Relaxed surfaces of YPd2In (I4/mmm)

Miller indices refer to the conventional cell with roughly a = 4.8 Å, c = 13.7 Å. A slab's termination, or an adsorbate's site, needn't be the most stable one. Unless it was free, the lattice is the bulk crystal's, which may come from another functional.

A (114) slab with OH added as an adsorbate (1 H, 8 In, 1 O, 16 Pd and 8 Y atoms), relaxed in RPBE with the first 16 atoms held:
34
Lattice="6.8026 0 0 3.4013 9.7793 0 0 0 22.7364" pbc="T T F"
In 3.401 3.871 6.412
Y 6.803 8.735 6.397
Y 6.803 4.012 6.507
Pd 4.964 6.397 6.541
Pd 8.641 6.397 6.541
In 3.401 8.964 6.462
Pd 1.783 1.48 6.619
Pd 5.019 1.48 6.619
Y 3.401 6.412 8.844
In 6.803 1.541 8.861
Y 3.401 1.632 8.949
Pd 1.701 4.022 8.896
Pd 5.102 4.022 8.896
In 6.803 6.503 8.932
Pd 5.102 8.912 8.896
Pd 8.503 8.912 8.896
Y 6.803 4.075 11.336
In 3.401 4.204 11.329
Y 3.401 9.136 11.338
Pd 5.167 6.64 11.351
Pd 8.438 6.64 11.35
Pd 1.859 1.707 11.498
Pd 4.944 1.707 11.497
In 6.803 8.991 11.502
Pd 1.71 4.163 13.601
Pd 5.093 4.163 13.601
In 3.401 6.526 13.674
Pd 4.889 9.074 13.666
Pd 8.716 9.074 13.666
In 6.803 1.835 13.837
Y 3.402 1.674 13.9
Y 6.803 6.693 14.31
O 6.796 6.899 16.304
H 6.796 6.921 17.267

A (114) slab with OH added as an adsorbate (1 H, 8 In, 1 O, 16 Pd and 8 Y atoms), relaxed in RPBE with the first 16 atoms held:
34
Lattice="6.8026 0 0 3.4013 9.7793 0 0 0 22.7364" pbc="T T F"
In 3.401 3.871 6.412
Y 6.803 8.735 6.397
Y 6.803 4.012 6.507
Pd 4.964 6.397 6.541
Pd 8.641 6.397 6.541
In 3.401 8.964 6.462
Pd 1.783 1.48 6.619
Pd 5.019 1.48 6.619
Y 3.401 6.412 8.844
In 6.803 1.541 8.861
Y 3.401 1.632 8.949
Pd 1.701 4.022 8.896
Pd 5.102 4.022 8.896
In 6.803 6.503 8.932
Pd 5.102 8.912 8.896
Pd 8.503 8.912 8.896
Y 3.4 9.194 11.229
Y 6.803 4.005 11.371
In 3.401 4.156 11.399
Pd 5.175 6.597 11.417
Pd 8.427 6.591 11.397
In 6.801 8.961 11.384
Pd 1.956 1.662 11.767
Pd 4.847 1.671 11.752
Pd 4.792 8.948 13.537
Pd 8.808 8.952 13.528
Pd 1.627 4.163 13.674
Pd 5.183 4.176 13.675
In 3.394 6.406 13.722
In 6.798 1.8 13.883
Y 6.803 6.878 14.063
Y 3.402 1.103 14.23
O 6.678 8.835 15.446
H 6.274 8.798 16.331

A (114) slab (8 In, 16 Pd and 8 Y atoms), relaxed in RPBE with the first 16 atoms held:
32
Lattice="6.8026 0 0 3.4013 9.7793 0 0 0 22.7364" pbc="T T F"
In 3.401 3.871 6.412
Y 6.803 8.735 6.397
Y 6.803 4.012 6.507
Pd 4.964 6.397 6.541
Pd 8.641 6.397 6.541
In 3.401 8.964 6.462
Pd 1.783 1.48 6.619
Pd 5.019 1.48 6.619
Y 3.401 6.412 8.844
In 6.803 1.541 8.861
Y 3.401 1.632 8.949
Pd 1.701 4.022 8.896
Pd 5.102 4.022 8.896
In 6.803 6.503 8.932
Pd 5.102 8.912 8.896
Pd 8.503 8.912 8.896
Y 6.803 4.054 11.305
In 3.401 4.236 11.356
Pd 5.197 6.647 11.374
Pd 8.409 6.647 11.373
Y 3.401 9.154 11.37
Pd 1.86 1.723 11.513
Pd 4.943 1.723 11.513
In 6.803 9.046 11.451
Pd 1.638 4.266 13.614
Pd 5.165 4.266 13.614
In 3.401 6.569 13.748
Pd 4.917 9.124 13.72
Pd 8.688 9.124 13.721
Y 3.402 1.75 13.904
In 6.803 1.886 13.862
Y 6.803 6.773 13.885
